Relaxed surfaces of Zr8N5 (P-4m2)

Miller indices refer to the conventional cell with roughly a = 4.6 Å, c = 9.3 Å. A slab's termination, or an adsorbate's site, needn't be the most stable one. Unless it was free, the lattice is the bulk crystal's, which may come from another functional.

A (100) slab (10 N and 16 Zr atoms), relaxed in r2SCAN with the first 13 atoms held:
26
Lattice="4.5641 0 0 0 9.3419 0 0 0 21.8461" pbc="T T F"
N 2.282 0.056 6.163
N 2.282 4.685 6.158
N 0 7.043 6.16
Zr 2.282 2.375 6.338
Zr 0 4.865 6.32
Zr 2.282 6.969 6.35
Zr 0 9.212 6.345
N 0 0 8.532
Zr 2.282 0.126 8.532
Zr 0 2.262 8.532
N 2.282 2.306 8.532
Zr 2.282 4.539 8.532
Zr 0 7.08 8.532
Zr 2.282 2.364 10.782
N 2.282 4.659 10.797
N 0 7.027 10.802
Zr 0 9.246 10.808
N 2.282 9.321 10.778
Zr 0 4.764 10.873
Zr 2.282 6.935 10.854
Zr 2.282 0.104 12.942
Zr 2.282 4.498 12.984
Zr 0 7.075 13.02
Zr 0 2.17 13.074
N 2.282 2.277 13.189
N 0 9.313 13.179

A (100) slab (10 N and 16 Zr atoms), relaxed in r2SCAN with the first 13 atoms held:
26
Lattice="4.5641 0 0 0 9.3419 0 0 0 21.8461" pbc="T T F"
N 2.282 2.298 6.146
N 0 9.328 6.166
Zr 0 2.19 6.263
Zr 0 7.077 6.319
Zr 2.282 0.117 6.388
Zr 2.282 4.527 6.366
N 2.282 0 8.532
Zr 2.282 2.392 8.532
N 2.282 4.671 8.532
Zr 0 4.803 8.532
Zr 2.282 6.95 8.532
N 0 7.036 8.532
Zr 0 9.215 8.532
N 0 0 10.826
Zr 2.282 0.123 10.785
Zr 0 2.267 10.847
N 2.282 2.33 10.828
Zr 2.282 4.57 10.788
Zr 0 7.08 10.8
Zr 2.282 2.385 13.011
Zr 0 4.876 13.025
Zr 2.282 6.978 12.989
Zr 0 9.217 13
N 2.282 0.055 13.176
N 2.282 4.695 13.181
N 0 7.051 13.176

A (100) slab with H added as an adsorbate (1 H, 20 N and 32 Zr atoms), relaxed in r2SCAN with the first 26 atoms held:
53
Lattice="9.1282 0 0 0 9.3419 0 0 0 21.8461" pbc="T T F"
N 2.282 0.056 6.163
N 6.846 0.056 6.163
N 2.282 4.685 6.158
N 6.846 4.685 6.158
N 0 7.043 6.16
N 4.564 7.043 6.16
Zr 2.282 2.375 6.338
Zr 6.846 2.375 6.338
Zr 0 4.865 6.32
Zr 4.564 4.865 6.32
Zr 2.282 6.969 6.35
Zr 6.846 6.969 6.35
Zr 0 9.212 6.345
Zr 4.564 9.212 6.345
N 0 0 8.532
N 4.564 0 8.532
Zr 2.282 0.126 8.532
Zr 6.846 0.126 8.532
Zr 0 2.262 8.532
N 2.282 2.306 8.532
Zr 4.564 2.262 8.532
N 6.846 2.306 8.532
Zr 2.282 4.539 8.532
Zr 6.846 4.539 8.532
Zr 0 7.08 8.532
Zr 4.564 7.08 8.532
Zr 2.247 2.369 10.779
Zr 6.867 2.386 10.785
N 6.865 4.649 10.816
N 2.282 4.659 10.803
Zr 4.577 4.769 10.848
Zr 2.287 6.929 10.844
Zr 6.84 6.929 10.842
N 0 7.035 10.815
N 4.555 7.033 10.83
Zr 0 9.245 10.807
Zr 4.565 9.235 10.799
N 2.284 9.324 10.794
N 6.852 9.33 10.776
Zr 9.122 4.78 10.875
Zr 2.278 0.108 12.948
Zr 6.842 0.131 12.922
Zr 4.56 2.182 13.008
Zr 2.282 4.502 12.969
Zr 6.751 4.547 13.04
Zr 0.001 7.088 13.009
Zr 9.121 2.179 13.125
Zr 4.671 7.039 13.075
N 4.572 9.308 13.148
N 2.264 2.284 13.181
N 6.841 2.304 13.184
N 9.122 9.328 13.186
H 5.791 5.848 14.315

A (100) slab with H added as an adsorbate (1 H, 20 N and 32 Zr atoms), relaxed in r2SCAN with the first 26 atoms held:
53
Lattice="9.1282 0 0 0 9.3419 0 0 0 21.8461" pbc="T T F"
N 2.282 0.056 6.163
N 6.846 0.056 6.163
N 2.282 4.685 6.158
N 6.846 4.685 6.158
N 0 7.043 6.16
N 4.564 7.043 6.16
Zr 2.282 2.375 6.338
Zr 6.846 2.375 6.338
Zr 0 4.865 6.32
Zr 4.564 4.865 6.32
Zr 2.282 6.969 6.35
Zr 6.846 6.969 6.35
Zr 0 9.212 6.345
Zr 4.564 9.212 6.345
N 0 0 8.532
N 4.564 0 8.532
Zr 2.282 0.126 8.532
Zr 6.846 0.126 8.532
Zr 0 2.262 8.532
N 2.282 2.306 8.532
Zr 4.564 2.262 8.532
N 6.846 2.306 8.532
Zr 2.282 4.539 8.532
Zr 6.846 4.539 8.532
Zr 0 7.08 8.532
Zr 4.564 7.08 8.532
Zr 2.297 2.367 10.783
Zr 6.832 2.367 10.783
N 2.285 4.663 10.799
N 6.844 4.663 10.799
Zr 0 4.756 10.844
Zr 2.284 6.945 10.839
Zr 6.844 6.945 10.839
N 0 7.028 10.814
N 4.564 7.029 10.811
Zr 4.564 9.247 10.811
Zr 0 9.253 10.81
N 2.283 9.326 10.788
N 6.846 9.326 10.788
Zr 4.564 4.774 10.864
Zr 2.276 0.108 12.949
Zr 6.852 0.108 12.949
Zr 2.285 4.512 12.989
Zr 6.843 4.512 12.989
H 0 4.701 12.998
Zr 0 7.066 13.028
Zr 4.564 7.075 13.027
Zr 0 2.181 13.056
Zr 4.564 2.171 13.091
N 2.287 2.278 13.195
N 6.841 2.278 13.195
N 0 9.315 13.186
N 4.564 9.314 13.188

A (100) slab with H added as an adsorbate (1 H, 20 N and 32 Zr atoms), relaxed in r2SCAN with the first 26 atoms held:
53
Lattice="9.1282 0 0 0 9.3419 0 0 0 21.8461" pbc="T T F"
N 2.282 0.056 6.163
N 6.846 0.056 6.163
N 2.282 4.685 6.158
N 6.846 4.685 6.158
N 0 7.043 6.16
N 4.564 7.043 6.16
Zr 2.282 2.375 6.338
Zr 6.846 2.375 6.338
Zr 0 4.865 6.32
Zr 4.564 4.865 6.32
Zr 2.282 6.969 6.35
Zr 6.846 6.969 6.35
Zr 0 9.212 6.345
Zr 4.564 9.212 6.345
N 0 0 8.532
N 4.564 0 8.532
Zr 2.282 0.126 8.532
Zr 6.846 0.126 8.532
Zr 0 2.262 8.532
N 2.282 2.306 8.532
Zr 4.564 2.262 8.532
N 6.846 2.306 8.532
Zr 2.282 4.539 8.532
Zr 6.846 4.539 8.532
Zr 0 7.08 8.532
Zr 4.564 7.08 8.532
Zr 2.213 2.378 10.778
Zr 6.911 2.377 10.783
N 2.277 4.648 10.834
N 6.853 4.66 10.799
Zr 0.001 4.793 10.841
Zr 6.844 6.941 10.846
N 4.563 7.023 10.818
N 9.126 7.033 10.819
Zr 0.008 9.228 10.804
Zr 4.572 9.247 10.799
N 2.28 9.337 10.792
N 6.864 9.339 10.791
Zr 4.559 4.762 10.86
Zr 2.284 6.929 10.856
Zr 2.3 0.097 12.942
Zr 6.85 0.112 12.943
Zr 4.582 2.197 12.991
Zr 2.165 4.473 13.034
Zr 6.872 4.501 12.969
Zr 4.573 7.068 13.023
Zr 9.11 7.108 13.034
N 2.31 2.239 13.135
Zr 0.036 2.191 13.211
N 6.888 2.287 13.185
N 0.015 9.321 13.196
N 4.576 9.327 13.153
H 0.454 3.939 14.266

A (100) slab with H added as an adsorbate (1 H, 20 N and 32 Zr atoms), relaxed in r2SCAN with the first 26 atoms held:
53
Lattice="9.1282 0 0 0 9.3419 0 0 0 21.8461" pbc="T T F"
N 2.282 0.056 6.163
N 6.846 0.056 6.163
N 2.282 4.685 6.158
N 6.846 4.685 6.158
N 0 7.043 6.16
N 4.564 7.043 6.16
Zr 2.282 2.375 6.338
Zr 6.846 2.375 6.338
Zr 0 4.865 6.32
Zr 4.564 4.865 6.32
Zr 2.282 6.969 6.35
Zr 6.846 6.969 6.35
Zr 0 9.212 6.345
Zr 4.564 9.212 6.345
N 0 0 8.532
N 4.564 0 8.532
Zr 2.282 0.126 8.532
Zr 6.846 0.126 8.532
Zr 0 2.262 8.532
N 2.282 2.306 8.532
Zr 4.564 2.262 8.532
N 6.846 2.306 8.532
Zr 2.282 4.539 8.532
Zr 6.846 4.539 8.532
Zr 0 7.08 8.532
Zr 4.564 7.08 8.532
Zr 2.282 2.38 10.781
Zr 6.846 2.374 10.787
N 2.282 4.658 10.784
N 6.846 4.665 10.822
Zr 2.282 6.942 10.782
N 0 7.034 10.832
N 4.565 7.034 10.832
Zr 4.566 9.238 10.807
Zr 9.126 9.238 10.807
N 2.282 9.336 10.76
N 6.846 9.313 10.82
Zr 0.01 4.773 10.864
Zr 4.554 4.773 10.864
Zr 6.846 6.921 10.879
Zr 2.282 0.142 12.908
Zr 6.846 0.108 12.965
Zr 2.282 4.521 12.995
Zr 6.846 4.507 12.995
Zr 0.012 2.184 13.075
Zr 4.552 2.184 13.075
Zr 0.194 7.055 13.051
Zr 4.37 7.055 13.051
N 2.282 2.302 13.203
N 6.846 2.282 13.189
N 0.019 9.32 13.165
N 4.545 9.32 13.165
H 2.282 6.459 13.974

A (100) slab with N added as an adsorbate (21 N and 32 Zr atoms), relaxed in r2SCAN with the first 26 atoms held:
53
Lattice="9.1282 0 0 0 9.3419 0 0 0 21.8461" pbc="T T F"
N 2.282 0.056 6.163
N 6.846 0.056 6.163
N 2.282 4.685 6.158
N 6.846 4.685 6.158
N 0 7.043 6.16
N 4.564 7.043 6.16
Zr 2.282 2.375 6.338
Zr 6.846 2.375 6.338
Zr 0 4.865 6.32
Zr 4.564 4.865 6.32
Zr 2.282 6.969 6.35
Zr 6.846 6.969 6.35
Zr 0 9.212 6.345
Zr 4.564 9.212 6.345
N 0 0 8.532
N 4.564 0 8.532
Zr 2.282 0.126 8.532
Zr 6.846 0.126 8.532
Zr 0 2.262 8.532
N 2.282 2.306 8.532
Zr 4.564 2.262 8.532
N 6.846 2.306 8.532
Zr 2.282 4.539 8.532
Zr 6.846 4.539 8.532
Zr 0 7.08 8.532
Zr 4.564 7.08 8.532
Zr 2.315 2.368 10.774
Zr 6.813 2.368 10.773
N 2.294 4.657 10.81
N 6.833 4.658 10.809
N 0 7.004 10.811
Zr 2.294 6.951 10.833
N 4.564 7.03 10.833
Zr 6.834 6.952 10.833
Zr 0 9.238 10.803
Zr 4.564 9.233 10.818
N 2.29 9.335 10.79
N 6.838 9.336 10.79
Zr 0 4.747 10.862
Zr 4.564 4.78 10.869
Zr 2.244 0.117 12.95
Zr 6.884 0.117 12.95
Zr 0 2.284 12.993
Zr 2.179 4.495 12.99
Zr 6.949 4.495 12.99
Zr 0 7.032 13.007
Zr 4.564 7.099 13.047
Zr 4.564 2.161 13.145
N 2.306 2.3 13.169
N 6.822 2.299 13.169
N -0.001 4.629 13.188
N 0 9.317 13.182
N 4.564 9.327 13.195

A (100) slab (20 N and 32 Zr atoms), relaxed in HSE06+D4 with the first 26 atoms held:
52
Lattice="9.1282 0 0 0 9.3419 0 0 0 21.8461" pbc="T T F"
N 2.282 0.056 6.163
N 6.846 0.056 6.163
N 2.282 4.685 6.158
N 6.846 4.685 6.158
N 0 7.043 6.16
N 4.564 7.043 6.16
Zr 2.282 2.375 6.338
Zr 6.846 2.375 6.338
Zr 0 4.865 6.32
Zr 4.564 4.865 6.32
Zr 2.282 6.969 6.35
Zr 6.846 6.969 6.35
Zr 0 9.212 6.345
Zr 4.564 9.212 6.345
N 0 0 8.532
N 4.564 0 8.532
Zr 2.282 0.126 8.532
Zr 6.846 0.126 8.532
Zr 0 2.262 8.532
N 2.282 2.306 8.532
Zr 4.564 2.262 8.532
N 6.846 2.306 8.532
Zr 2.282 4.539 8.532
Zr 6.846 4.539 8.532
Zr 0 7.08 8.532
Zr 4.564 7.08 8.532
Zr 2.282 2.365 10.735
Zr 6.846 2.365 10.735
N 2.282 9.321 10.733
N 6.846 9.321 10.733
N 2.282 4.659 10.759
N 6.846 4.659 10.759
Zr 0 4.759 10.832
Zr 4.564 4.759 10.832
Zr 2.282 6.93 10.815
Zr 6.846 6.93 10.815
N 0 7.021 10.763
N 4.564 7.021 10.763
Zr 0 9.233 10.766
Zr 4.564 9.233 10.766
Zr 2.282 0.106 12.868
Zr 6.846 0.106 12.868
Zr 2.282 4.477 12.911
Zr 6.846 4.477 12.911
Zr 0 7.084 12.941
Zr 4.564 7.084 12.941
Zr 0 2.151 12.988
Zr 4.564 2.151 12.988
N 2.282 2.266 13.115
N 6.846 2.266 13.115
N 0 9.311 13.115
N 4.564 9.311 13.115

A (100) slab with H added as an adsorbate (1 H, 20 N and 32 Zr atoms), relaxed in HSE06+D4 with the first 26 atoms held:
53
Lattice="9.1282 0 0 0 9.3419 0 0 0 21.8461" pbc="T T F"
N 2.282 0.056 6.163
N 6.846 0.056 6.163
N 2.282 4.685 6.158
N 6.846 4.685 6.158
N 0 7.043 6.16
N 4.564 7.043 6.16
Zr 2.282 2.375 6.338
Zr 6.846 2.375 6.338
Zr 0 4.865 6.32
Zr 4.564 4.865 6.32
Zr 2.282 6.969 6.35
Zr 6.846 6.969 6.35
Zr 0 9.212 6.345
Zr 4.564 9.212 6.345
N 0 0 8.532
N 4.564 0 8.532
Zr 2.282 0.126 8.532
Zr 6.846 0.126 8.532
Zr 0 2.262 8.532
N 2.282 2.306 8.532
Zr 4.564 2.262 8.532
N 6.846 2.306 8.532
Zr 2.282 4.539 8.532
Zr 6.846 4.539 8.532
Zr 0 7.08 8.532
Zr 4.564 7.08 8.532
Zr 2.239 2.37 10.736
Zr 6.874 2.387 10.742
N 6.851 9.326 10.73
N 6.867 4.649 10.776
N 2.282 4.658 10.768
Zr 4.58 4.765 10.813
Zr 9.121 4.782 10.842
Zr 2.284 6.917 10.818
Zr 6.841 6.921 10.801
N 0 7.029 10.779
N 4.555 7.027 10.795
Zr 4.566 9.218 10.756
Zr 9.127 9.23 10.77
N 2.283 9.32 10.751
Zr 2.28 0.115 12.875
Zr 6.84 0.133 12.851
Zr 4.564 2.168 12.912
Zr 2.283 4.48 12.902
Zr 9.115 7.101 12.943
Zr 6.746 4.531 12.971
Zr 4.678 7.041 13.003
Zr 9.117 2.154 13.055
N 2.261 2.277 13.111
N 6.844 2.294 13.113
N 4.576 9.312 13.077
N 9.122 9.325 13.128
H 5.811 5.861 14.226

A (100) slab with H added as an adsorbate (1 H, 20 N and 32 Zr atoms), relaxed in HSE06+D4 with the first 26 atoms held:
53
Lattice="9.1282 0 0 0 9.3419 0 0 0 21.8461" pbc="T T F"
N 2.282 0.056 6.163
N 6.846 0.056 6.163
N 2.282 4.685 6.158
N 6.846 4.685 6.158
N 0 7.043 6.16
N 4.564 7.043 6.16
Zr 2.282 2.375 6.338
Zr 6.846 2.375 6.338
Zr 0 4.865 6.32
Zr 4.564 4.865 6.32
Zr 2.282 6.969 6.35
Zr 6.846 6.969 6.35
Zr 0 9.212 6.345
Zr 4.564 9.212 6.345
N 0 0 8.532
N 4.564 0 8.532
Zr 2.282 0.126 8.532
Zr 6.846 0.126 8.532
Zr 0 2.262 8.532
N 2.282 2.306 8.532
Zr 4.564 2.262 8.532
N 6.846 2.306 8.532
Zr 2.282 4.539 8.532
Zr 6.846 4.539 8.532
Zr 0 7.08 8.532
Zr 4.564 7.08 8.532
Zr 2.296 2.366 10.74
Zr 6.832 2.366 10.74
N 2.283 9.319 10.744
N 6.846 9.319 10.744
N 2.285 4.665 10.76
N 6.844 4.665 10.76
Zr 0 4.755 10.814
Zr 4.564 4.774 10.831
Zr 2.285 6.941 10.808
Zr 6.843 6.941 10.808
N 0 7.019 10.774
N 4.564 7.02 10.773
Zr 0 9.237 10.771
Zr 4.564 9.231 10.773
Zr 2.273 0.11 12.877
Zr 6.855 0.11 12.877
Zr 2.283 4.491 12.92
Zr 6.845 4.491 12.92
H 0 4.697 12.946
Zr 4.564 2.147 13.005
Zr 0 2.162 12.972
Zr 0 7.076 12.956
Zr 4.564 7.086 12.957
N 2.288 2.266 13.126
N 6.84 2.266 13.126
N 0 9.312 13.125
N 4.564 9.311 13.129

A (100) slab with N added as an adsorbate (21 N and 32 Zr atoms), relaxed in HSE06+D4 with the first 26 atoms held:
53
Lattice="9.1282 0 0 0 9.3419 0 0 0 21.8461" pbc="T T F"
N 2.282 0.056 6.163
N 6.846 0.056 6.163
N 2.282 4.685 6.158
N 6.846 4.685 6.158
N 0 7.043 6.16
N 4.564 7.043 6.16
Zr 2.282 2.375 6.338
Zr 6.846 2.375 6.338
Zr 0 4.865 6.32
Zr 4.564 4.865 6.32
Zr 2.282 6.969 6.35
Zr 6.846 6.969 6.35
Zr 0 9.212 6.345
Zr 4.564 9.212 6.345
N 0 0 8.532
N 4.564 0 8.532
Zr 2.282 0.126 8.532
Zr 6.846 0.126 8.532
Zr 0 2.262 8.532
N 2.282 2.306 8.532
Zr 4.564 2.262 8.532
N 6.846 2.306 8.532
Zr 2.282 4.539 8.532
Zr 6.846 4.539 8.532
Zr 0 7.08 8.532
Zr 4.564 7.08 8.532
Zr 2.327 2.371 10.732
Zr 6.801 2.371 10.732
Zr 0 4.749 10.817
N 2.297 4.656 10.773
N 6.83 4.656 10.773
Zr 4.564 4.792 10.839
Zr 2.298 6.945 10.798
Zr 6.83 6.945 10.798
N 0 6.994 10.768
N 4.564 7.024 10.802
Zr 0 9.215 10.762
Zr 4.564 9.209 10.78
N 2.295 9.334 10.754
N 6.833 9.335 10.754
Zr 2.237 0.122 12.882
Zr 6.891 0.122 12.882
Zr 0 2.272 12.9
Zr 2.161 4.474 12.927
Zr 6.966 4.474 12.926
Zr 0 7.028 12.937
Zr 4.564 7.111 12.99
Zr 4.564 2.147 13.082
N 2.311 2.29 13.095
N 6.817 2.289 13.094
N -0.001 4.6 13.125
N 0 9.321 13.111
N 4.564 9.331 13.133

A (100) slab with N3Zr4 beyond the crystal's formula (13 N and 20 Zr atoms), relaxed in r2SCAN:
33
Lattice="4.5641 0 0 0 9.3419 0 0 0 24.1282" pbc="T T F"
N 2.282 0.043 7.409
N 2.282 4.677 7.397
N 0 7.034 7.383
Zr 0 4.857 7.549
Zr 2.282 2.365 7.591
Zr 2.282 6.967 7.564
Zr 0 9.2 7.593
Zr 2.282 0.104 9.794
Zr 0 2.253 9.753
N 2.282 2.315 9.786
Zr 2.282 4.568 9.791
Zr 0 7.048 9.778
N 0 9.317 9.785
Zr 2.282 2.396 12.064
N 2.282 4.666 12.064
Zr 0 4.805 12.064
Zr 2.282 6.931 12.064
N 0 7.026 12.064
Zr 0 9.192 12.064
N 2.282 9.325 12.064
Zr 2.282 0.104 14.334
N 2.282 2.315 14.342
Zr 2.282 4.568 14.337
N 0 9.317 14.343
Zr 0 2.253 14.376
Zr 0 7.048 14.35
Zr 2.282 2.365 16.538
Zr 0 9.2 16.535
Zr 0 4.857 16.579
Zr 2.282 6.967 16.564
N 2.282 0.043 16.72
N 2.282 4.677 16.731
N 0 7.034 16.745

A (100) slab with N4Zr8 beyond the crystal's formula (24 N and 40 Zr atoms), relaxed in r2SCAN:
64
Lattice="9.1282 0 0 0 9.3419 0 0 0 24.1282" pbc="T T F"
N 2.282 4.676 7.392
N 6.846 4.677 7.355
N 4.576 7.018 7.383
N 9.116 7.018 7.383
N 2.282 9.336 7.418
Zr 6.846 6.83 7.48
Zr 2.282 2.42 7.605
Zr 6.846 2.497 7.559
Zr 0.04 4.838 7.558
Zr 4.524 4.838 7.558
Zr 2.282 6.937 7.617
Zr 0.117 9.191 7.579
Zr 4.447 9.191 7.579
Zr 4.581 2.247 9.718
Zr 9.112 2.247 9.718
Zr 2.282 0.106 9.81
Zr 6.846 0.127 9.81
N 2.282 2.311 9.801
N 6.846 2.338 9.775
Zr 2.282 4.567 9.814
Zr 6.846 4.59 9.791
Zr 4.63 7.064 9.767
Zr 9.062 7.064 9.767
N 4.566 9.323 9.785
N 9.127 9.323 9.785
N 6.846 0.003 12.064
Zr 2.282 2.404 12.064
Zr 6.846 2.412 12.064
N 2.282 4.67 12.064
N 6.846 4.665 12.064
Zr 4.569 4.816 12.064
Zr 9.124 4.816 12.064
Zr 2.282 6.929 12.064
Zr 6.846 6.938 12.064
N 0.008 7.043 12.064
N 4.556 7.043 12.064
Zr 4.577 9.203 12.064
Zr 9.115 9.203 12.064
N 2.282 9.331 12.064
Zr 2.282 0.106 14.318
Zr 6.846 0.127 14.319
N 2.282 2.311 14.327
Zr 2.282 4.567 14.314
Zr 6.846 4.59 14.337
N 4.566 9.323 14.344
N 9.127 9.323 14.344
Zr 4.581 2.247 14.41
Zr 9.112 2.247 14.41
N 6.846 2.338 14.353
Zr 4.63 7.064 14.361
Zr 9.062 7.064 14.361
Zr 2.282 2.42 16.523
Zr 2.282 6.937 16.511
Zr 0.117 9.191 16.549
Zr 4.447 9.191 16.549
Zr 6.846 2.497 16.57
Zr 0.04 4.838 16.57
Zr 4.524 4.838 16.57
Zr 6.846 6.83 16.648
N 2.282 4.676 16.736
N 4.576 7.018 16.746
N 9.116 7.018 16.746
N 2.282 9.336 16.71
N 6.846 4.677 16.774

A (100) slab with N2Zr8 beyond the crystal's formula (22 N and 40 Zr atoms), relaxed in r2SCAN:
62
Lattice="9.1282 0 0 0 9.3419 0 0 0 24.1282" pbc="T T F"
N 4.566 0 7.395
N 9.126 0 7.395
N 2.282 2.312 7.404
N 6.846 2.328 7.372
Zr 4.584 2.181 7.526
Zr 9.108 2.181 7.526
Zr 2.282 0.14 7.623
Zr 6.846 0.149 7.593
Zr 2.282 4.536 7.611
Zr 6.846 4.531 7.608
Zr 4.614 7.132 7.596
Zr 9.078 7.132 7.596
N 2.282 0.02 9.783
Zr 2.282 2.388 9.798
Zr 6.846 2.417 9.787
N 6.846 4.649 9.818
N 2.282 4.664 9.784
Zr 0.002 4.793 9.756
Zr 4.562 4.793 9.756
Zr 2.282 6.935 9.753
Zr 6.846 6.881 9.766
N 0 7.035 9.807
N 4.564 7.035 9.807
Zr 0.04 9.26 9.785
Zr 4.524 9.26 9.785
Zr 2.282 0.137 11.988
Zr 2.282 4.523 12.047
Zr 6.846 0.137 12.14
Zr 0 2.22 12.064
Zr 4.564 2.22 12.064
N 2.282 2.332 12.074
N 6.846 2.332 12.054
Zr 6.846 4.523 12.081
Zr 0 7.136 12.064
Zr 4.564 7.136 12.064
N 0 9.341 12.064
N 4.564 9.341 12.064
N 6.846 0.02 14.346
Zr 2.282 2.417 14.341
Zr 6.846 2.388 14.331
N 2.282 4.649 14.31
N 6.846 4.664 14.344
N 0 7.035 14.321
N 4.564 7.035 14.321
Zr 4.604 9.26 14.343
Zr 9.088 9.26 14.343
Zr 4.566 4.793 14.372
Zr 9.126 4.793 14.372
Zr 2.282 6.881 14.363
Zr 6.846 6.935 14.376
Zr 2.282 0.149 16.535
Zr 6.846 0.14 16.505
Zr 2.282 4.531 16.52
Zr 6.846 4.536 16.517
Zr 0.05 7.132 16.532
Zr 4.514 7.132 16.532
Zr 0.02 2.181 16.603
Zr 4.544 2.181 16.603
N 0.002 0 16.734
N 4.562 0 16.734
N 6.846 2.312 16.724
N 2.282 2.328 16.756

A (100) slab with N2Zr4 beyond the crystal's formula (12 N and 20 Zr atoms), relaxed in r2SCAN:
32
Lattice="4.5641 0 0 0 9.3419 0 0 0 24.1282" pbc="T T F"
N 2.282 2.306 7.387
N 0 9.331 7.393
Zr 0 2.191 7.49
Zr 2.282 0.128 7.643
Zr 2.282 4.531 7.619
Zr 0 7.101 7.601
N 2.282 0.02 9.815
Zr 2.282 2.362 9.792
N 2.282 4.659 9.796
Zr 0 4.786 9.758
Zr 2.282 6.962 9.777
N 0 7.051 9.807
Zr 0 9.282 9.773
N 0 0.002 12.064
Zr 2.282 0.133 12.064
Zr 0 2.254 12.064
N 2.282 2.327 12.064
Zr 2.282 4.532 12.064
Zr 0 7.111 12.064
N 2.282 0.02 14.313
Zr 2.282 2.362 14.336
N 2.282 4.659 14.333
N 0 7.051 14.321
Zr 0 4.786 14.37
Zr 2.282 6.962 14.351
Zr 0 9.282 14.355
Zr 2.282 0.128 16.486
Zr 2.282 4.531 16.509
Zr 0 7.101 16.527
Zr 0 2.191 16.639
N 2.282 2.306 16.742
N 0 9.331 16.735

A (100) slab with Zr4 beyond the crystal's formula (15 N and 28 Zr atoms), relaxed in r2SCAN:
43
Lattice="4.5641 0 0 0 9.3419 0 0 0 28.6923" pbc="T T F"
N 0 0 7.39
N 2.282 2.332 7.388
Zr 2.282 0.165 7.57
Zr 0 2.169 7.589
Zr 2.282 4.521 7.603
Zr 0 7.151 7.606
Zr 0 4.784 9.745
Zr 2.282 6.88 9.747
Zr 2.282 2.416 9.788
N 2.282 4.653 9.794
N 0 7.021 9.792
Zr 0 9.255 9.796
Zr 0 2.224 12.024
Zr 0 7.126 12.02
Zr 2.282 0.147 12.143
N 2.282 2.329 12.079
Zr 2.282 4.523 12.058
N 0 9.331 12.072
Zr 2.282 2.407 14.346
N 2.282 4.677 14.346
Zr 0 4.814 14.346
Zr 2.282 6.928 14.346
N 0 7.045 14.346
Zr 0 9.235 14.346
N 2.282 9.328 14.346
Zr 2.282 0.147 16.55
N 2.282 2.329 16.613
Zr 2.282 4.523 16.635
N 0 9.331 16.62
Zr 0 2.224 16.668
Zr 0 7.126 16.673
Zr 2.282 2.416 18.905
N 2.282 4.653 18.898
Zr 0 4.784 18.947
Zr 2.282 6.88 18.946
N 0 7.021 18.9
Zr 0 9.255 18.896
Zr 2.282 0.165 21.122
Zr 0 2.169 21.104
Zr 2.282 4.521 21.089
Zr 0 7.151 21.087
N 0 0 21.303
N 2.282 2.332 21.304

A (100) slab with Zr8 beyond the crystal's formula (20 N and 40 Zr atoms), relaxed in r2SCAN:
60
Lattice="4.5641 0 0 0 18.6838 0 0 0 24.1282" pbc="T T F"
N 0 9.324 7.387
N 2.282 11.634 7.386
Zr 0 2.349 7.545
Zr 0 11.523 7.493
Zr 2.282 0.035 7.644
Zr 0 7.1 7.622
Zr 2.282 9.459 7.639
Zr 2.282 13.855 7.63
Zr 0 16.349 7.609
Zr 2.282 4.65 7.66
Zr 2.282 2.349 9.738
Zr 0 4.756 9.747
Zr 2.282 16.33 9.74
N 2.282 -0.001 9.826
N 2.282 4.683 9.833
N 0 7.047 9.829
Zr 2.282 6.98 9.793
Zr 0 9.293 9.771
N 2.282 9.349 9.821
Zr 2.282 11.694 9.797
N 2.282 14 9.813
Zr 0 14.119 9.751
N 0 16.372 9.838
Zr 0 18.617 9.762
Zr 2.282 0.134 12.064
Zr 0 2.266 12.064
N 2.282 2.312 12.064
Zr 2.282 4.522 12.064
Zr 0 7.116 12.064
N 0 9.342 12.064
Zr 2.282 9.476 12.064
Zr 0 11.589 12.064
N 2.282 11.673 12.064
Zr 2.282 13.878 12.064
Zr 0 16.453 12.064
N 0 18.68 12.064
N 2.282 -0.001 14.302
N 2.282 4.683 14.295
N 0 7.047 14.299
Zr 2.282 6.98 14.336
N 2.282 9.349 14.307
Zr 2.282 11.694 14.331
N 2.282 14 14.315
N 0 16.372 14.29
Zr 2.282 2.349 14.39
Zr 0 4.756 14.381
Zr 0 9.293 14.357
Zr 0 14.119 14.378
Zr 2.282 16.33 14.389
Zr 0 18.617 14.367
Zr 2.282 0.035 16.484
Zr 2.282 4.65 16.468
Zr 0 7.1 16.506
Zr 2.282 9.459 16.489
Zr 2.282 13.855 16.498
Zr 0 16.349 16.519
Zr 0 2.349 16.584
Zr 0 11.523 16.635
N 0 9.324 16.741
N 2.282 11.634 16.742

A (100) slab with N2Zr8 beyond the crystal's formula (22 N and 40 Zr atoms), relaxed in r2SCAN:
62
Lattice="4.5641 0 0 0 18.6838 0 0 0 24.1282" pbc="T T F"
N 0 9.335 7.389
N 2.282 11.647 7.387
N 0 18.662 7.366
Zr 0 11.532 7.487
Zr 0 2.185 7.556
Zr 2.282 4.637 7.648
Zr 0 7.105 7.615
Zr 2.282 9.471 7.64
Zr 2.282 13.863 7.614
Zr 0 16.449 7.608
Zr 2.282 0.012 7.673
Zr 0 4.77 9.732
Zr 0 14.12 9.75
Zr 2.282 2.374 9.754
N 2.282 4.688 9.815
Zr 2.282 6.979 9.789
N 0 7.054 9.82
Zr 0 9.299 9.771
N 2.282 9.356 9.817
Zr 2.282 11.703 9.795
N 2.282 13.997 9.799
Zr 2.282 16.296 9.785
N 0 16.384 9.832
Zr 0 18.622 9.768
N 2.282 18.677 9.843
N 0 0.013 12.064
Zr 2.282 0.142 12.064
Zr 0 2.279 12.064
N 2.282 2.322 12.064
Zr 2.282 4.53 12.064
Zr 0 7.118 12.064
N 0 9.34 12.064
Zr 2.282 9.474 12.064
Zr 0 11.589 12.064
N 2.282 11.67 12.064
Zr 2.282 13.872 12.064
Zr 0 16.451 12.064
N 2.282 4.688 14.314
Zr 2.282 6.979 14.339
N 0 7.054 14.308
N 2.282 9.356 14.311
Zr 2.282 11.703 14.333
N 2.282 13.997 14.329
Zr 2.282 16.296 14.343
N 0 16.384 14.296
N 2.282 18.677 14.286
Zr 2.282 2.374 14.374
Zr 0 4.77 14.396
Zr 0 9.299 14.357
Zr 0 14.12 14.378
Zr 0 18.622 14.36
Zr 2.282 0.012 16.455
Zr 2.282 4.637 16.48
Zr 0 7.105 16.513
Zr 2.282 9.471 16.488
Zr 2.282 13.863 16.514
Zr 0 16.449 16.52
Zr 0 2.185 16.572
Zr 0 11.532 16.642
N 0 9.335 16.739
N 2.282 11.647 16.741
N 0 18.662 16.762
